Relaxed structures from a DFT study of the reaction Cl* + H* → HCl(g) (recombinative desorption) at neighbouring atoms of two dimers in one row (Si-Cl and Si-H) on otherwise H-covered Si0.5Ge0.5(001)-2×1

They can include metastable forms and reference structures, such as a clean host or a free molecule. Learned potentials proposed many of the starting structures, and made any amorphous part.

A slab (ClGe56H47Si56), relaxed in r2SCAN+rVV10 with the first 64 atoms held:
160
Lattice="15.6879 0 0 0 15.6879 0 0 0 25" pbc="T T F"
H 1.961 0.828 6.032
H 5.883 0.79 6
H 9.805 0.828 6.032
H 13.727 0.79 6
H 1.961 3.094 6.032
H 5.883 3.132 6
H 9.805 3.094 6.032
H 13.727 3.132 6
H 1.961 4.75 6.032
H 5.883 4.75 6.032
H 9.805 4.712 6
H 13.727 4.712 6
H 1.961 7.016 6.032
H 5.883 7.016 6.032
H 9.805 7.054 6
H 13.727 7.054 6
H 1.961 8.634 6
H 5.883 8.634 6
H 9.805 8.634 6
H 13.727 8.672 6.032
H 13.727 10.938 6.032
H 1.961 10.976 6
H 5.883 10.976 6
H 9.805 10.976 6
H 1.961 12.594 6.032
H 5.883 12.594 6.032
H 9.805 12.556 6
H 13.727 12.594 6.032
H 1.961 14.86 6.032
H 5.883 14.86 6.032
H 9.805 14.898 6
H 13.727 14.86 6.032
Si 1.961 1.961 7
Ge 5.883 1.961 7
Si 9.805 1.961 7
Ge 13.727 1.961 7
Si 1.961 5.883 7
Si 5.883 5.883 7
Ge 9.805 5.883 7
Ge 13.727 5.883 7
Ge 1.961 9.805 7
Ge 5.883 9.805 7
Ge 9.805 9.805 7
Si 13.727 9.805 7
Si 1.961 13.727 7
Si 5.883 13.727 7
Ge 9.805 13.727 7
Si 13.727 13.727 7
Si 0 1.961 8.387
Ge 3.922 1.961 8.387
Si 7.844 1.961 8.387
Ge 11.766 1.961 8.387
Ge 0 5.883 8.387
Si 3.922 5.883 8.387
Ge 7.844 5.883 8.387
Ge 11.766 5.883 8.387
Ge 0 9.805 8.387
Si 3.922 9.805 8.387
Si 7.844 9.805 8.387
Si 11.766 9.805 8.387
Ge 0 13.727 8.387
Ge 3.922 13.727 8.387
Si 7.844 13.727 8.387
Si 11.766 13.727 8.387
Si 7.84 0.002 9.728
Si 3.944 3.947 9.731
Si 7.846 11.763 9.724
Si 11.774 11.765 9.723
Ge 3.922 0 9.812
Si 15.654 0.029 9.756
Ge 7.81 3.896 9.777
Si 11.817 3.921 9.773
Ge 15.63 3.891 9.784
Ge 3.923 7.848 9.759
Si 15.682 7.846 9.763
Ge 7.839 7.872 9.789
Ge 11.789 7.876 9.787
Ge 3.93 11.734 9.779
Si 15.673 11.764 9.763
Ge 11.798 15.657 9.803
Si 9.807 11.769 11.023
Si 1.909 0.02 11.07
Ge 1.989 3.9 11.071
Ge 9.836 3.894 11.085
Si 1.932 7.873 11.06
Si 9.815 7.885 11.101
Si 1.928 11.741 11.06
Si 9.771 15.674 11.067
Si 13.766 0.001 11.222
Ge 5.836 3.922 11.236
Si 13.699 3.89 11.228
Ge 13.773 7.864 11.237
Ge 5.926 11.758 11.219
Ge 13.723 11.776 11.195
Ge 5.924 15.683 11.232
Ge 5.875 7.855 11.26
Si 9.782 13.712 12.348
Si 1.967 1.936 12.406
Si 9.795 1.916 12.397
Ge 1.952 5.916 12.406
Ge 9.826 5.914 12.425
Si 1.945 9.807 12.375
Si 9.806 9.838 12.373
Ge 1.94 13.722 12.377
Si 13.72 1.946 12.6
Si 13.77 9.827 12.643
Si 13.763 13.75 12.612
Ge 5.843 1.957 12.709
Ge 5.876 5.884 12.713
Ge 13.77 5.85 12.671
Ge 5.883 9.817 12.727
Ge 5.9 13.716 12.708
Ge 11.672 13.736 13.833
Si 3.749 1.94 13.929
Ge 0.081 1.988 13.887
Ge 11.669 1.959 13.886
Si 0.132 5.896 13.947
Si 0.12 9.807 13.87
Si 3.746 9.801 13.902
Si 8.01 9.839 13.912
Ge 11.688 9.813 13.874
Si 0.081 13.693 13.894
Si 3.781 13.716 13.915
Si 8.014 13.7 13.909
Ge 7.975 1.929 13.955
Ge 3.789 5.921 14.006
Ge 7.969 5.905 14.007
Ge 11.694 5.866 13.99
Si 0.689 3.945 15.147
Si 0.708 7.876 15.112
Si 8.603 7.917 15.149
Si 0.678 11.75 15.093
Ge 3.128 11.761 15.14
Si 8.605 11.771 15.131
Ge 11.047 11.783 15.149
Si 8.594 15.623 15.147
Ge 3.13 3.887 15.197
Ge 8.647 3.902 15.247
Si 11.083 3.889 15.174
Si 3.119 7.911 15.166
Ge 11.048 7.874 15.208
Ge 0.674 15.653 15.151
Ge 3.171 15.663 15.168
Ge 11.033 15.67 15.164
H 0.134 3.916 16.532
H 0.157 7.913 16.5
H 0.136 11.73 16.484
H 8.061 11.774 16.52
H 8.058 15.596 16.54
H 3.661 3.844 16.638
H 11.648 3.829 16.554
H 3.616 7.972 16.572
H 3.657 11.742 16.581
H 11.618 11.809 16.575
H 11.609 15.635 16.588
H 0.119 15.666 16.585
H 3.703 15.664 16.609
H 8.114 3.876 16.687
H 11.563 7.951 16.653
Cl 7.83 8 17.082

A slab (Ge56H46Si56), relaxed in r2SCAN+rVV10 with the first 64 atoms held:
158
Lattice="15.6879 0 0 0 15.6879 0 0 0 25" pbc="T T F"
H 1.961 0.828 6.032
H 5.883 0.79 6
H 9.805 0.828 6.032
H 13.727 0.79 6
H 1.961 3.094 6.032
H 5.883 3.132 6
H 9.805 3.094 6.032
H 13.727 3.132 6
H 1.961 4.75 6.032
H 5.883 4.75 6.032
H 9.805 4.712 6
H 13.727 4.712 6
H 1.961 7.016 6.032
H 5.883 7.016 6.032
H 9.805 7.054 6
H 13.727 7.054 6
H 1.961 8.634 6
H 5.883 8.634 6
H 9.805 8.634 6
H 13.727 8.672 6.032
H 13.727 10.938 6.032
H 1.961 10.976 6
H 5.883 10.976 6
H 9.805 10.976 6
H 1.961 12.594 6.032
H 5.883 12.594 6.032
H 9.805 12.556 6
H 13.727 12.594 6.032
H 1.961 14.86 6.032
H 5.883 14.86 6.032
H 9.805 14.898 6
H 13.727 14.86 6.032
Si 1.961 1.961 7
Ge 5.883 1.961 7
Si 9.805 1.961 7
Ge 13.727 1.961 7
Si 1.961 5.883 7
Si 5.883 5.883 7
Ge 9.805 5.883 7
Ge 13.727 5.883 7
Ge 1.961 9.805 7
Ge 5.883 9.805 7
Ge 9.805 9.805 7
Si 13.727 9.805 7
Si 1.961 13.727 7
Si 5.883 13.727 7
Ge 9.805 13.727 7
Si 13.727 13.727 7
Si 0 1.961 8.387
Ge 3.922 1.961 8.387
Si 7.844 1.961 8.387
Ge 11.766 1.961 8.387
Ge 0 5.883 8.387
Si 3.922 5.883 8.387
Ge 7.844 5.883 8.387
Ge 11.766 5.883 8.387
Ge 0 9.805 8.387
Si 3.922 9.805 8.387
Si 7.844 9.805 8.387
Si 11.766 9.805 8.387
Ge 0 13.727 8.387
Ge 3.922 13.727 8.387
Si 7.844 13.727 8.387
Si 11.766 13.727 8.387
Si 7.841 0.002 9.727
Si 3.944 3.947 9.731
Si 7.848 11.763 9.726
Si 11.77 11.765 9.726
Ge 3.922 0 9.811
Si 15.655 0.03 9.754
Ge 7.811 3.895 9.776
Si 11.819 3.921 9.771
Ge 15.631 3.891 9.783
Ge 3.924 7.848 9.759
Si 15.681 7.845 9.762
Ge 7.841 7.872 9.791
Ge 11.784 7.877 9.79
Ge 3.932 11.734 9.78
Si 15.672 11.764 9.763
Ge 11.8 15.657 9.801
Si 9.804 11.767 11.033
Si 1.909 0.021 11.069
Ge 1.989 3.9 11.07
Ge 9.838 3.89 11.082
Si 1.931 7.872 11.058
Si 9.811 7.89 11.114
Si 1.928 11.741 11.059
Si 9.774 15.674 11.062
Si 13.768 0.002 11.219
Ge 5.837 3.921 11.235
Si 13.7 3.89 11.226
Ge 13.772 7.864 11.236
Ge 5.927 11.756 11.22
Ge 13.721 11.777 11.195
Ge 5.923 15.684 11.228
Ge 5.876 7.855 11.26
Si 9.784 13.715 12.346
Si 1.967 1.936 12.405
Si 9.797 1.914 12.392
Ge 1.95 5.915 12.404
Ge 9.828 5.91 12.424
Si 1.943 9.807 12.373
Si 9.804 9.842 12.398
Ge 1.939 13.721 12.376
Si 13.72 1.945 12.598
Si 13.77 9.826 12.642
Si 13.764 13.753 12.609
Ge 5.844 1.956 12.707
Ge 13.768 5.849 12.668
Ge 5.876 5.884 12.713
Ge 5.881 9.816 12.731
Ge 5.897 13.716 12.704
Ge 11.675 13.743 13.829
Si 3.75 1.94 13.928
Ge 7.977 1.925 13.949
Ge 0.081 1.987 13.886
Ge 11.669 1.957 13.882
Si 0.13 5.895 13.946
Si 0.118 9.807 13.869
Si 3.743 9.801 13.899
Si 7.992 9.824 13.941
Ge 11.696 9.812 13.883
Si 0.081 13.694 13.892
Si 3.781 13.716 13.913
Si 8.007 13.707 13.903
Ge 3.788 5.92 14.003
Ge 7.966 5.906 14.008
Ge 11.694 5.863 13.989
Si 0.688 3.945 15.146
Si 0.704 7.875 15.11
Si 0.676 11.751 15.091
Ge 3.126 11.761 15.137
Si 8.615 11.778 15.09
Ge 11.053 11.789 15.144
Si 8.593 15.625 15.145
Ge 0.674 15.653 15.15
Ge 3.129 3.887 15.195
Ge 8.646 3.897 15.237
Si 11.082 3.886 15.17
Si 3.115 7.909 15.162
Si 8.606 7.905 15.153
Ge 11.047 7.871 15.209
Ge 3.17 15.662 15.166
Ge 11.032 15.672 15.162
H 0.135 3.916 16.531
H 0.156 7.912 16.499
H 0.134 11.732 16.482
H 8.056 15.601 16.537
H 3.661 3.845 16.636
H 11.645 3.824 16.551
H 11.598 7.937 16.642
H 3.612 7.972 16.568
H 3.654 11.742 16.58
H 11.619 11.826 16.572
H 11.608 15.638 16.586
H 0.12 15.665 16.584
H 3.703 15.663 16.607
H 8.115 3.866 16.679

A slab (Ge56H46Si56), relaxed in r2SCAN+rVV10 with the first 64 atoms held:
158
Lattice="15.6879 0 0 0 15.6879 0 0 0 25" pbc="T T F"
H 1.961 0.828 6.032
H 5.883 0.79 6
H 9.805 0.828 6.032
H 13.727 0.79 6
H 1.961 3.094 6.032
H 5.883 3.132 6
H 9.805 3.094 6.032
H 13.727 3.132 6
H 1.961 4.75 6.032
H 5.883 4.75 6.032
H 9.805 4.712 6
H 13.727 4.712 6
H 1.961 7.016 6.032
H 5.883 7.016 6.032
H 9.805 7.054 6
H 13.727 7.054 6
H 1.961 8.634 6
H 5.883 8.634 6
H 9.805 8.634 6
H 13.727 8.672 6.032
H 13.727 10.938 6.032
H 1.961 10.976 6
H 5.883 10.976 6
H 9.805 10.976 6
H 1.961 12.594 6.032
H 5.883 12.594 6.032
H 9.805 12.556 6
H 13.727 12.594 6.032
H 1.961 14.86 6.032
H 5.883 14.86 6.032
H 9.805 14.898 6
H 13.727 14.86 6.032
Si 1.961 1.961 7
Ge 5.883 1.961 7
Si 9.805 1.961 7
Ge 13.727 1.961 7
Si 1.961 5.883 7
Si 5.883 5.883 7
Ge 9.805 5.883 7
Ge 13.727 5.883 7
Ge 1.961 9.805 7
Ge 5.883 9.805 7
Ge 9.805 9.805 7
Si 13.727 9.805 7
Si 1.961 13.727 7
Si 5.883 13.727 7
Ge 9.805 13.727 7
Si 13.727 13.727 7
Si 0 1.961 8.387
Ge 3.922 1.961 8.387
Si 7.844 1.961 8.387
Ge 11.766 1.961 8.387
Ge 0 5.883 8.387
Si 3.922 5.883 8.387
Ge 7.844 5.883 8.387
Ge 11.766 5.883 8.387
Ge 0 9.805 8.387
Si 3.922 9.805 8.387
Si 7.844 9.805 8.387
Si 11.766 9.805 8.387
Ge 0 13.727 8.387
Ge 3.922 13.727 8.387
Si 7.844 13.727 8.387
Si 11.766 13.727 8.387
Si 7.841 0.002 9.728
Si 3.938 3.946 9.725
Si 7.842 11.761 9.728
Si 11.764 11.758 9.735
Ge 3.927 -0.001 9.815
Si 15.655 0.029 9.756
Ge 7.805 3.895 9.772
Si 11.821 3.923 9.771
Ge 15.632 3.89 9.78
Si 15.685 7.847 9.762
Ge 3.926 7.85 9.758
Ge 7.844 7.874 9.791
Ge 11.796 7.878 9.786
Ge 3.928 11.736 9.778
Si 15.671 11.765 9.762
Ge 11.799 15.658 9.802
Si 9.791 11.763 11.046
Si 1.911 0.018 11.069
Ge 1.988 3.898 11.071
Ge 9.832 3.873 11.074
Si 1.934 7.876 11.059
Si 9.823 7.899 11.105
Si 1.926 11.745 11.058
Si 9.773 15.663 11.062
Ge 5.828 3.909 11.224
Si 13.704 3.884 11.224
Ge 13.778 7.871 11.238
Ge 5.918 11.773 11.218
Ge 13.724 11.782 11.194
Ge 5.929 15.672 11.238
Si 13.767 15.684 11.221
Ge 5.88 7.872 11.261
Si 1.968 1.933 12.405
Si 9.797 1.904 12.394
Ge 1.953 5.916 12.401
Ge 9.857 5.912 12.4
Si 1.946 9.812 12.373
Si 9.817 9.822 12.428
Ge 1.943 13.722 12.379
Si 9.772 13.712 12.353
Si 13.723 1.942 12.597
Si 13.779 9.837 12.644
Si 13.755 13.75 12.617
Ge 5.844 1.953 12.707
Ge 13.79 5.848 12.655
Ge 5.85 5.882 12.68
Ge 5.88 9.835 12.73
Ge 5.928 13.714 12.73
Ge 11.661 13.718 13.832
Si 3.75 1.937 13.928
Ge 11.673 1.944 13.881
Ge 0.083 1.985 13.887
Si 0.139 5.895 13.947
Si 0.125 9.813 13.871
Si 3.744 9.811 13.899
Ge 11.72 9.882 13.903
Si 8.04 13.633 13.938
Si 0.08 13.694 13.891
Si 3.792 13.715 13.91
Ge 7.976 1.914 13.951
Ge 11.722 5.85 13.973
Ge 3.786 5.919 14.006
Ge 7.937 5.868 13.97
Si 7.962 10.003 13.987
Si 8.711 7.959 14.747
Si 0.691 3.943 15.146
Si 0.712 7.879 15.108
Si 0.679 11.755 15.096
Ge 3.129 11.768 15.142
Si 8.584 15.599 15.136
Ge 3.132 3.883 15.195
Ge 8.672 3.891 15.233
Si 11.104 3.882 15.164
Si 3.123 7.915 15.158
Ge 11.106 7.886 15.153
Ge 10.955 11.811 15.19
Ge 0.676 15.65 15.15
Ge 3.173 15.658 15.166
Ge 11.025 15.658 15.157
Si 8.482 11.824 15.428
H 11.655 3.836 16.549
H 0.137 3.917 16.531
H 0.167 7.911 16.498
H 0.134 11.732 16.485
H 8.062 15.603 16.535
H 3.664 3.846 16.636
H 3.621 7.973 16.564
H 3.659 11.742 16.583
H 11.678 11.842 16.551
H 11.608 15.638 16.579
H 0.122 15.667 16.584
H 3.705 15.666 16.607
H 8.119 3.922 16.666
H 11.424 7.917 16.655

A slab (Ge56H46Si56), relaxed in r2SCAN+rVV10 with the first 64 atoms held:
158
Lattice="15.6879 0 0 0 15.6879 0 0 0 25" pbc="T T F"
H 1.961 0.828 6.032
H 5.883 0.79 6
H 9.805 0.828 6.032
H 13.727 0.79 6
H 1.961 3.094 6.032
H 5.883 3.132 6
H 9.805 3.094 6.032
H 13.727 3.132 6
H 1.961 4.75 6.032
H 5.883 4.75 6.032
H 9.805 4.712 6
H 13.727 4.712 6
H 1.961 7.016 6.032
H 5.883 7.016 6.032
H 9.805 7.054 6
H 13.727 7.054 6
H 1.961 8.634 6
H 5.883 8.634 6
H 9.805 8.634 6
H 13.727 8.672 6.032
H 13.727 10.938 6.032
H 1.961 10.976 6
H 5.883 10.976 6
H 9.805 10.976 6
H 1.961 12.594 6.032
H 5.883 12.594 6.032
H 9.805 12.556 6
H 13.727 12.594 6.032
H 1.961 14.86 6.032
H 5.883 14.86 6.032
H 9.805 14.898 6
H 13.727 14.86 6.032
Si 1.961 1.961 7
Ge 5.883 1.961 7
Si 9.805 1.961 7
Ge 13.727 1.961 7
Si 1.961 5.883 7
Si 5.883 5.883 7
Ge 9.805 5.883 7
Ge 13.727 5.883 7
Ge 1.961 9.805 7
Ge 5.883 9.805 7
Ge 9.805 9.805 7
Si 13.727 9.805 7
Si 1.961 13.727 7
Si 5.883 13.727 7
Ge 9.805 13.727 7
Si 13.727 13.727 7
Si 0 1.961 8.387
Ge 3.922 1.961 8.387
Si 7.844 1.961 8.387
Ge 11.766 1.961 8.387
Ge 0 5.883 8.387
Si 3.922 5.883 8.387
Ge 7.844 5.883 8.387
Ge 11.766 5.883 8.387
Ge 0 9.805 8.387
Si 3.922 9.805 8.387
Si 7.844 9.805 8.387
Si 11.766 9.805 8.387
Ge 0 13.727 8.387
Ge 3.922 13.727 8.387
Si 7.844 13.727 8.387
Si 11.766 13.727 8.387
Si 7.838 0.003 9.721
Si 3.948 3.947 9.734
Si 7.852 11.761 9.727
Si 11.782 11.764 9.72
Ge 3.917 0.001 9.805
Si 15.659 0.03 9.752
Ge 7.811 3.895 9.778
Si 11.818 3.92 9.773
Ge 15.63 3.891 9.784
Ge 3.918 7.846 9.757
Si 15.677 7.844 9.761
Ge 7.832 7.876 9.796
Ge 11.769 7.887 9.807
Ge 3.935 11.73 9.78
Si 15.677 11.762 9.761
Ge 11.807 15.658 9.797
Si 9.776 0.009 11.047
Si 9.819 11.768 11.024
Si 1.91 0.021 11.07
Ge 1.989 3.9 11.069
Ge 9.837 3.905 11.081
Si 1.927 7.867 11.057
Si 9.784 7.907 11.144
Si 1.932 11.737 11.06
Ge 5.917 0.003 11.217
Si 13.774 0.006 11.215
Ge 5.841 3.926 11.243
Si 13.698 3.893 11.23
Ge 13.771 7.855 11.235
Ge 5.933 11.736 11.221
Ge 13.728 11.768 11.194
Ge 5.863 7.834 11.26
Si 9.811 13.728 12.309
Si 1.968 1.936 12.404
Si 9.797 1.924 12.391
Ge 1.95 5.913 12.408
Ge 9.809 5.913 12.434
Si 1.945 9.801 12.372
Ge 1.944 13.719 12.373
Si 9.815 9.888 12.45
Si 13.722 1.946 12.597
Si 13.781 9.813 12.64
Si 13.785 13.752 12.594
Ge 5.845 1.952 12.706
Ge 5.906 5.877 12.737
Ge 13.753 5.85 12.681
Ge 5.876 9.791 12.733
Ge 5.876 13.714 12.672
Si 7.993 13.714 13.841
Ge 11.697 13.753 13.805
Si 3.751 1.94 13.927
Ge 0.082 1.987 13.886
Ge 11.669 1.964 13.88
Si 0.126 5.892 13.945
Ge 11.729 9.74 13.907
Si 0.124 9.8 13.87
Si 3.741 9.787 13.901
Si 0.089 13.692 13.892
Si 3.781 13.714 13.914
Ge 7.978 1.914 13.952
Ge 3.796 5.917 13.999
Ge 11.673 5.881 13.998
Ge 7.993 5.966 14.042
Si 7.944 9.62 14.017
Si 8.728 11.674 14.684
Si 0.69 3.944 15.146
Si 0.705 7.868 15.113
Si 0.682 11.746 15.088
Ge 3.133 11.754 15.134
Ge 11.119 11.767 15.085
Si 8.614 15.597 15.135
Ge 0.676 15.652 15.149
Ge 3.131 3.887 15.194
Ge 8.629 3.905 15.228
Si 11.069 3.89 15.167
Si 3.115 7.898 15.167
Ge 3.173 15.663 15.165
Ge 11.05 15.666 15.153
Ge 10.955 7.852 15.255
Si 8.479 7.852 15.497
H 11.637 3.818 16.545
H 0.136 3.911 16.532
H 0.154 7.911 16.5
H 0.142 11.73 16.48
H 8.063 15.534 16.519
H 3.662 3.841 16.635
H 11.652 7.923 16.627
H 3.612 7.966 16.572
H 3.659 11.739 16.577
H 11.454 11.864 16.58
H 11.617 15.613 16.58
H 0.123 15.66 16.583
H 3.706 15.66 16.606
H 8.119 3.843 16.678
